Relaxed surfaces of PrB4 (P4/mbm)

Miller indices refer to the conventional cell with roughly a = 7.3 Å, c = 4.1 Å. A slab's termination, or an adsorbate's site, needn't be the most stable one. Unless it was free, the lattice is the bulk crystal's, which may come from another functional.

A (221) slab with N added as an adsorbate (128 B, 1 N and 32 Pr atoms), relaxed in RPBE with the first 98 atoms held:
161
Lattice="11.0976 0 0 1.4554 18.3043 0 0 0 24.3527" pbc="T T F"
B 8.042 0.454 6.787
B 7.333 1.806 6.791
Pr 11.651 9.057 7.073
Pr 6.761 18.18 7.075
B 2.46 0.131 7.312
B 3.147 1.64 7.305
B 0.732 6.267 7.294
B 10.198 6.554 7.311
B 8.76 9.27 7.308
B 9.439 10.782 7.283
B 6.99 15.392 7.292
B 5.355 15.688 7.309
B 1.534 1.49 7.635
B 10.795 5.018 7.629
B 7.824 10.633 7.615
B 5.952 14.149 7.616
B 6.238 2.59 7.742
Pr 8.02 4.975 7.678
B 5.085 5.619 7.693
Pr 6.214 8.352 7.686
Pr 3.168 14.115 7.675
B 11.355 14.733 7.683
B 9.517 17.408 7.734
Pr 12.489 17.535 7.664
B 3.241 8.326 7.81
B 1.462 11.68 7.802
B 9.011 7.667 7.9
B 4.164 16.811 7.883
B 4.489 2.407 7.983
B 2.124 6.952 7.962
B 10.793 11.54 7.957
B 8.38 16.07 7.974
B 5.249 4.025 8.125
B 3.867 6.672 8.105
B 11.548 13.136 8.095
B 10.143 15.779 8.117
Pr 2.33 4.165 8.187
Pr 8.608 13.29 8.171
B 0.325 2.088 8.732
B 10.589 3.681 8.728
B 6.567 11.206 8.681
B 5.729 12.792 8.683
Pr 8.569 1.596 9.243
Pr 3.696 10.712 9.16
B 5.595 1.73 9.28
B 6.381 3.361 9.337
B 2.177 8.224 9.29
B 11.876 10.868 9.286
B 1.55 12.501 9.347
B 10.239 17.092 9.326
B 8.452 17.366 9.276
B 3.962 7.936 9.358
B 8.151 7.219 9.502
B 3.314 16.36 9.475
B 4.599 3.2 9.64
B 2.818 6.566 9.646
B 10.866 12.329 9.635
B 9.095 15.711 9.631
Pr 3.047 0.803 9.943
Pr 11.061 6.652 9.936
Pr 9.335 9.934 9.932
Pr 6.248 15.791 9.936
B 0.094 0.843 9.995
B 9.433 4.187 9.995
B 6.352 9.985 9.977
B 4.597 13.312 9.975
B 5.855 0.163 10.087
B 1.033 9.311 10.098
B 7.652 4.036 10.266
B 8.399 5.669 10.339
B 7.007 8.296 10.336
B 5.236 8.605 10.271
B 2.828 13.17 10.258
B 3.575 14.806 10.322
B 2.187 17.455 10.323
B 11.515 17.764 10.252
Pr 5.461 5.802 10.474
Pr 11.729 14.946 10.453
B 3.466 3.694 10.935
B 2.608 5.324 10.936
B 9.717 12.86 10.917
B 8.86 14.491 10.918
Pr 0.596 3.238 11.4
Pr 6.864 12.382 11.378
B 10.138 0.73 11.53
B 8.751 3.378 11.531
B 5.318 9.888 11.517
B 3.927 12.515 11.514
B 0.81 0.421 11.601
B 9.498 5.014 11.595
B 7.089 9.58 11.582
B 4.674 14.149 11.587
B 11.293 8.873 11.754
B 6.47 18.022 11.765
B 7.728 4.873 11.878
B 5.973 8.199 11.875
B 2.892 13.997 11.857
B 12.232 17.341 11.858
Pr 6.073 2.393 11.92
Pr 2.992 8.252 11.921
Pr 1.262 11.528 11.914
Pr 9.273 17.379 11.912
B 3.228 2.473 12.227
B 1.459 5.855 12.216
B 9.509 11.617 12.205
B 7.724 14.986 12.218
B 4.174 10.965 12.347
B 9.011 1.826 12.374
B 2.084 1.1 12.522
B 10.777 5.684 12.504
B 8.363 10.249 12.494
B 5.947 14.816 12.512
B 3.873 0.805 12.598
B 11.546 7.317 12.567
B 10.148 9.96 12.562
B 6.716 16.462 12.594
Pr 3.773 16.595 12.591
Pr 8.631 7.474 12.69
B 12.025 16.107 13.142
B 6.595 5.396 13.165
B 5.757 6.978 13.171
B 1.763 14.517 13.15
B 2.182 2.418 13.74
Pr 3.716 4.903 13.678
B 8.458 11.512 13.746
Pr 9.998 14.015 13.662
B 7.086 14.153 13.734
B 0.778 5.045 13.751
B 3.942 2.124 13.889
B 1.532 6.641 13.896
B 3.309 10.509 13.948
B 10.2 11.234 13.888
B 7.838 15.771 13.883
B 8.153 1.373 13.962
B 10.864 6.503 14.049
B 9.087 9.858 14.041
B 2.781 0.794 14.099
B 6.084 15.558 14.09
Pr 10.904 0.678 14.172
B 0.943 3.442 14.172
B 6.376 4.041 14.228
Pr 9.171 4.078 14.184
B 4.5 7.549 14.239
Pr 6.113 9.831 14.169
B 7.233 12.555 14.163
B 1.534 13.163 14.229
Pr 4.301 13.164 14.158
B 10.793 16.695 14.217
B 6.971 2.505 14.542
B 3.561 8.912 14.543
B 2.124 11.621 14.538
B 9.864 18.053 14.537
B 5.338 2.8 14.566
B 2.887 7.399 14.572
B 11.592 11.917 14.557
B 9.181 16.541 14.556
Pr 5.663 0.064 14.846
Pr 11.765 9.121 14.777
B 5.054 16.341 15.134
B 4.291 17.802 15.135
N 5.142 17.314 16.185

A (221) slab with N added as an adsorbate (128 B, 1 N and 32 Pr atoms), relaxed in RPBE with the first 98 atoms held:
161
Lattice="11.0976 0 0 1.4554 18.3043 0 0 0 24.3527" pbc="T T F"
B 8.042 0.454 6.787
B 7.333 1.806 6.791
Pr 11.651 9.057 7.073
Pr 6.761 18.18 7.075
B 2.46 0.131 7.312
B 3.147 1.64 7.305
B 0.732 6.267 7.294
B 10.198 6.554 7.311
B 8.76 9.27 7.308
B 9.439 10.782 7.283
B 6.99 15.392 7.292
B 5.355 15.688 7.309
B 1.534 1.49 7.635
B 10.795 5.018 7.629
B 7.824 10.633 7.615
B 5.952 14.149 7.616
B 6.238 2.59 7.742
Pr 8.02 4.975 7.678
B 5.085 5.619 7.693
Pr 6.214 8.352 7.686
Pr 3.168 14.115 7.675
B 11.355 14.733 7.683
B 9.517 17.408 7.734
Pr 12.489 17.535 7.664
B 3.241 8.326 7.81
B 1.462 11.68 7.802
B 9.011 7.667 7.9
B 4.164 16.811 7.883
B 4.489 2.407 7.983
B 2.124 6.952 7.962
B 10.793 11.54 7.957
B 8.38 16.07 7.974
B 5.249 4.025 8.125
B 3.867 6.672 8.105
B 11.548 13.136 8.095
B 10.143 15.779 8.117
Pr 2.33 4.165 8.187
Pr 8.608 13.29 8.171
B 0.325 2.088 8.732
B 10.589 3.681 8.728
B 6.567 11.206 8.681
B 5.729 12.792 8.683
Pr 8.569 1.596 9.243
Pr 3.696 10.712 9.16
B 5.595 1.73 9.28
B 6.381 3.361 9.337
B 2.177 8.224 9.29
B 11.876 10.868 9.286
B 1.55 12.501 9.347
B 10.239 17.092 9.326
B 8.452 17.366 9.276
B 3.962 7.936 9.358
B 8.151 7.219 9.502
B 3.314 16.36 9.475
B 4.599 3.2 9.64
B 2.818 6.566 9.646
B 10.866 12.329 9.635
B 9.095 15.711 9.631
Pr 3.047 0.803 9.943
Pr 11.061 6.652 9.936
Pr 9.335 9.934 9.932
Pr 6.248 15.791 9.936
B 0.094 0.843 9.995
B 9.433 4.187 9.995
B 6.352 9.985 9.977
B 4.597 13.312 9.975
B 5.855 0.163 10.087
B 1.033 9.311 10.098
B 7.652 4.036 10.266
B 8.399 5.669 10.339
B 7.007 8.296 10.336
B 5.236 8.605 10.271
B 2.828 13.17 10.258
B 3.575 14.806 10.322
B 2.187 17.455 10.323
B 11.515 17.764 10.252
Pr 5.461 5.802 10.474
Pr 11.729 14.946 10.453
B 3.466 3.694 10.935
B 2.608 5.324 10.936
B 9.717 12.86 10.917
B 8.86 14.491 10.918
Pr 0.596 3.238 11.4
Pr 6.864 12.382 11.378
B 10.138 0.73 11.53
B 8.751 3.378 11.531
B 5.318 9.888 11.517
B 3.927 12.515 11.514
B 0.81 0.421 11.601
B 9.498 5.014 11.595
B 7.089 9.58 11.582
B 4.674 14.149 11.587
B 11.293 8.873 11.754
B 6.47 18.022 11.765
B 7.728 4.873 11.878
B 5.973 8.199 11.875
B 2.892 13.997 11.857
B 12.232 17.341 11.858
Pr 6.073 2.397 11.915
Pr 2.991 8.246 11.919
Pr 1.259 11.527 11.913
Pr 9.265 17.379 11.911
B 3.239 2.486 12.197
B 1.454 5.86 12.214
B 9.512 11.614 12.206
B 7.726 14.998 12.222
B 4.172 10.958 12.342
B 9.01 1.825 12.378
B 2.083 1.107 12.518
B 10.774 5.685 12.504
B 8.367 10.245 12.493
B 5.96 14.793 12.498
B 3.871 0.824 12.572
B 11.543 7.322 12.566
B 10.152 9.956 12.561
B 6.693 16.456 12.61
Pr 8.631 7.472 12.687
Pr 3.777 16.594 12.729
B 1.731 14.505 13.128
B 11.998 16.098 13.134
B 6.601 5.396 13.171
B 5.759 6.979 13.174
B 2.184 2.452 13.682
Pr 3.71 4.899 13.673
Pr 10.006 14.019 13.669
B 7.108 14.12 13.684
B 0.769 5.064 13.764
B 8.466 11.499 13.751
B 3.939 2.149 13.855
B 1.53 6.648 13.895
B 3.302 10.503 13.94
B 10.204 11.227 13.889
B 7.824 15.758 13.899
B 8.134 1.366 13.962
B 10.86 6.513 14.047
B 9.093 9.849 14.037
B 2.797 0.839 14.122
B 6.099 15.474 14.1
Pr 10.967 0.64 14.23
B 0.982 3.475 14.161
B 6.371 4.04 14.234
Pr 9.149 4.068 14.175
B 4.498 7.549 14.235
Pr 6.115 9.827 14.167
B 7.241 12.533 14.159
B 1.528 13.159 14.222
Pr 4.312 13.183 14.19
B 10.768 16.695 14.215
B 6.95 2.488 14.543
B 3.56 8.911 14.541
B 2.124 11.621 14.538
B 9.84 18.055 14.539
B 5.322 2.814 14.557
B 2.885 7.399 14.572
B 11.591 11.915 14.562
B 9.159 16.543 14.566
Pr 5.525 0.056 14.782
Pr 11.784 9.131 14.783
N 5.008 15.482 15.096
B 3.891 18.062 15.254
B 4.48 16.663 15.499

A (221) slab with N added as an adsorbate (128 B, 1 N and 32 Pr atoms), relaxed in RPBE with the first 98 atoms held:
161
Lattice="11.0976 0 0 1.4554 18.3043 0 0 0 24.3527" pbc="T T F"
B 8.042 0.454 6.787
B 7.333 1.806 6.791
Pr 11.651 9.057 7.073
Pr 6.761 18.18 7.075
B 2.46 0.131 7.312
B 3.147 1.64 7.305
B 0.732 6.267 7.294
B 10.198 6.554 7.311
B 8.76 9.27 7.308
B 9.439 10.782 7.283
B 6.99 15.392 7.292
B 5.355 15.688 7.309
B 1.534 1.49 7.635
B 10.795 5.018 7.629
B 7.824 10.633 7.615
B 5.952 14.149 7.616
B 6.238 2.59 7.742
Pr 8.02 4.975 7.678
B 5.085 5.619 7.693
Pr 6.214 8.352 7.686
Pr 3.168 14.115 7.675
B 11.355 14.733 7.683
B 9.517 17.408 7.734
Pr 12.489 17.535 7.664
B 3.241 8.326 7.81
B 1.462 11.68 7.802
B 9.011 7.667 7.9
B 4.164 16.811 7.883
B 4.489 2.407 7.983
B 2.124 6.952 7.962
B 10.793 11.54 7.957
B 8.38 16.07 7.974
B 5.249 4.025 8.125
B 3.867 6.672 8.105
B 11.548 13.136 8.095
B 10.143 15.779 8.117
Pr 2.33 4.165 8.187
Pr 8.608 13.29 8.171
B 0.325 2.088 8.732
B 10.589 3.681 8.728
B 6.567 11.206 8.681
B 5.729 12.792 8.683
Pr 8.569 1.596 9.243
Pr 3.696 10.712 9.16
B 5.595 1.73 9.28
B 6.381 3.361 9.337
B 2.177 8.224 9.29
B 11.876 10.868 9.286
B 1.55 12.501 9.347
B 10.239 17.092 9.326
B 8.452 17.366 9.276
B 3.962 7.936 9.358
B 8.151 7.219 9.502
B 3.314 16.36 9.475
B 4.599 3.2 9.64
B 2.818 6.566 9.646
B 10.866 12.329 9.635
B 9.095 15.711 9.631
Pr 3.047 0.803 9.943
Pr 11.061 6.652 9.936
Pr 9.335 9.934 9.932
Pr 6.248 15.791 9.936
B 0.094 0.843 9.995
B 9.433 4.187 9.995
B 6.352 9.985 9.977
B 4.597 13.312 9.975
B 5.855 0.163 10.087
B 1.033 9.311 10.098
B 7.652 4.036 10.266
B 8.399 5.669 10.339
B 7.007 8.296 10.336
B 5.236 8.605 10.271
B 2.828 13.17 10.258
B 3.575 14.806 10.322
B 2.187 17.455 10.323
B 11.515 17.764 10.252
Pr 5.461 5.802 10.474
Pr 11.729 14.946 10.453
B 3.466 3.694 10.935
B 2.608 5.324 10.936
B 9.717 12.86 10.917
B 8.86 14.491 10.918
Pr 0.596 3.238 11.4
Pr 6.864 12.382 11.378
B 10.138 0.73 11.53
B 8.751 3.378 11.531
B 5.318 9.888 11.517
B 3.927 12.515 11.514
B 0.81 0.421 11.601
B 9.498 5.014 11.595
B 7.089 9.58 11.582
B 4.674 14.149 11.587
B 11.293 8.873 11.754
B 6.47 18.022 11.765
B 7.728 4.873 11.878
B 5.973 8.199 11.875
B 2.892 13.997 11.857
B 12.232 17.341 11.858
Pr 6.074 2.4 11.919
Pr 2.99 8.25 11.919
Pr 1.261 11.531 11.913
Pr 9.282 17.375 11.911
B 3.23 2.47 12.219
B 1.456 5.854 12.214
B 9.508 11.617 12.203
B 7.723 14.988 12.209
B 4.175 10.966 12.349
B 9.009 1.824 12.37
B 2.086 1.091 12.525
B 10.775 5.681 12.504
B 8.363 10.251 12.493
B 5.945 14.824 12.513
Pr 3.756 16.586 12.549
B 3.885 0.817 12.579
B 11.544 7.316 12.568
B 10.148 9.96 12.561
B 6.735 16.466 12.574
Pr 8.631 7.474 12.691
B 12.027 16.108 13.143
B 6.593 5.391 13.166
B 5.758 6.976 13.172
B 1.766 14.522 13.151
B 2.178 2.416 13.734
Pr 3.71 4.892 13.683
B 8.461 11.513 13.746
Pr 9.991 14.018 13.667
B 7.085 14.154 13.727
B 0.775 5.046 13.754
B 8.124 1.358 13.947
B 3.938 2.112 13.896
B 1.531 6.641 13.896
B 10.201 11.234 13.887
B 7.831 15.777 13.885
B 10.862 6.501 14.049
B 9.086 9.858 14.04
B 3.31 10.509 13.952
B 2.814 0.762 14.096
B 6.081 15.608 14.084
Pr 10.895 0.677 14.17
B 0.958 3.445 14.173
B 6.359 4.037 14.229
Pr 9.158 4.072 14.179
B 4.501 7.549 14.236
Pr 6.115 9.827 14.167
B 7.248 12.568 14.163
B 1.537 13.164 14.225
Pr 4.305 13.168 14.157
B 10.786 16.687 14.215
B 6.954 2.492 14.542
B 3.566 8.911 14.541
B 2.126 11.624 14.539
B 9.848 18.047 14.539
B 5.327 2.799 14.583
B 2.885 7.399 14.565
B 11.594 11.918 14.552
B 9.181 16.536 14.571
Pr 5.65 0.053 14.742
Pr 11.765 9.122 14.777
B 5.06 16.244 15.181
B 4.214 17.862 15.186
N 4.337 16.892 16.183

A (221) slab (128 B and 32 Pr atoms), relaxed in RPBE with the first 98 atoms held:
160
Lattice="11.0976 0 0 1.4554 18.3043 0 0 0 24.3527" pbc="T T F"
B 8.042 0.454 6.787
B 7.333 1.806 6.791
Pr 11.651 9.057 7.073
Pr 6.761 18.18 7.075
B 2.46 0.131 7.312
B 3.147 1.64 7.305
B 0.732 6.267 7.294
B 10.198 6.554 7.311
B 8.76 9.27 7.308
B 9.439 10.782 7.283
B 6.99 15.392 7.292
B 5.355 15.688 7.309
B 1.534 1.49 7.635
B 10.795 5.018 7.629
B 7.824 10.633 7.615
B 5.952 14.149 7.616
B 6.238 2.59 7.742
Pr 8.02 4.975 7.678
B 5.085 5.619 7.693
Pr 6.214 8.352 7.686
Pr 3.168 14.115 7.675
B 11.355 14.733 7.683
B 9.517 17.408 7.734
Pr 12.489 17.535 7.664
B 3.241 8.326 7.81
B 1.462 11.68 7.802
B 9.011 7.667 7.9
B 4.164 16.811 7.883
B 4.489 2.407 7.983
B 2.124 6.952 7.962
B 10.793 11.54 7.957
B 8.38 16.07 7.974
B 5.249 4.025 8.125
B 3.867 6.672 8.105
B 11.548 13.136 8.095
B 10.143 15.779 8.117
Pr 2.33 4.165 8.187
Pr 8.608 13.29 8.171
B 0.325 2.088 8.732
B 10.589 3.681 8.728
B 6.567 11.206 8.681
B 5.729 12.792 8.683
Pr 8.569 1.596 9.243
Pr 3.696 10.712 9.16
B 5.595 1.73 9.28
B 6.381 3.361 9.337
B 2.177 8.224 9.29
B 11.876 10.868 9.286
B 1.55 12.501 9.347
B 10.239 17.092 9.326
B 8.452 17.366 9.276
B 3.962 7.936 9.358
B 8.151 7.219 9.502
B 3.314 16.36 9.475
B 4.599 3.2 9.64
B 2.818 6.566 9.646
B 10.866 12.329 9.635
B 9.095 15.711 9.631
Pr 3.047 0.803 9.943
Pr 11.061 6.652 9.936
Pr 9.335 9.934 9.932
Pr 6.248 15.791 9.936
B 0.094 0.843 9.995
B 9.433 4.187 9.995
B 6.352 9.985 9.977
B 4.597 13.312 9.975
B 5.855 0.163 10.087
B 1.033 9.311 10.098
B 7.652 4.036 10.266
B 8.399 5.669 10.339
B 7.007 8.296 10.336
B 5.236 8.605 10.271
B 2.828 13.17 10.258
B 3.575 14.806 10.322
B 2.187 17.455 10.323
B 11.515 17.764 10.252
Pr 5.461 5.802 10.474
Pr 11.729 14.946 10.453
B 3.466 3.694 10.935
B 2.608 5.324 10.936
B 9.717 12.86 10.917
B 8.86 14.491 10.918
Pr 0.596 3.238 11.4
Pr 6.864 12.382 11.378
B 10.138 0.73 11.53
B 8.751 3.378 11.531
B 5.318 9.888 11.517
B 3.927 12.515 11.514
B 0.81 0.421 11.601
B 9.498 5.014 11.595
B 7.089 9.58 11.582
B 4.674 14.149 11.587
B 11.293 8.873 11.754
B 6.47 18.022 11.765
B 7.728 4.873 11.878
B 5.973 8.199 11.875
B 2.892 13.997 11.857
B 12.232 17.341 11.858
Pr 6.076 2.394 11.917
Pr 2.99 8.25 11.921
Pr 1.262 11.533 11.916
Pr 9.279 17.381 11.911
B 3.231 2.473 12.222
B 1.459 5.856 12.216
B 9.509 11.618 12.205
B 7.727 14.984 12.212
B 9.013 1.825 12.378
B 4.174 10.966 12.35
B 2.087 1.092 12.527
B 10.776 5.682 12.507
B 8.363 10.251 12.496
B 5.946 14.823 12.516
B 3.873 0.819 12.577
B 11.546 7.317 12.567
B 10.147 9.961 12.562
B 6.731 16.454 12.573
Pr 3.758 16.587 12.61
Pr 8.63 7.473 12.693
B 1.737 14.504 13.126
B 12.001 16.096 13.122
B 6.598 5.393 13.172
B 5.759 6.977 13.172
B 2.182 2.406 13.734
Pr 3.717 4.894 13.683
B 8.459 11.514 13.748
Pr 9.995 14.02 13.666
B 7.076 14.159 13.728
B 0.779 5.048 13.757
B 3.945 2.115 13.879
B 1.534 6.643 13.896
B 10.202 11.233 13.89
B 7.836 15.777 13.87
B 8.161 1.372 13.966
B 9.087 9.861 14.043
B 3.315 10.517 13.955
B 2.809 0.776 14.12
B 10.868 6.504 14.052
B 6.089 15.594 14.11
Pr 10.934 0.653 14.19
B 0.968 3.45 14.171
B 6.376 4.035 14.237
Pr 9.158 4.067 14.178
B 4.503 7.553 14.239
Pr 6.112 9.834 14.166
B 7.241 12.565 14.16
B 1.535 13.166 14.225
Pr 4.306 13.211 14.175
B 10.792 16.696 14.218
B 6.971 2.496 14.543
B 3.566 8.916 14.544
B 2.129 11.631 14.543
B 9.179 16.543 14.547
B 9.864 18.053 14.54
B 5.337 2.792 14.559
B 2.889 7.402 14.569
B 11.595 11.917 14.556
Pr 5.563 0.003 14.778
Pr 11.769 9.125 14.778
B 4.992 16.378 15.062
B 4.285 17.73 15.067
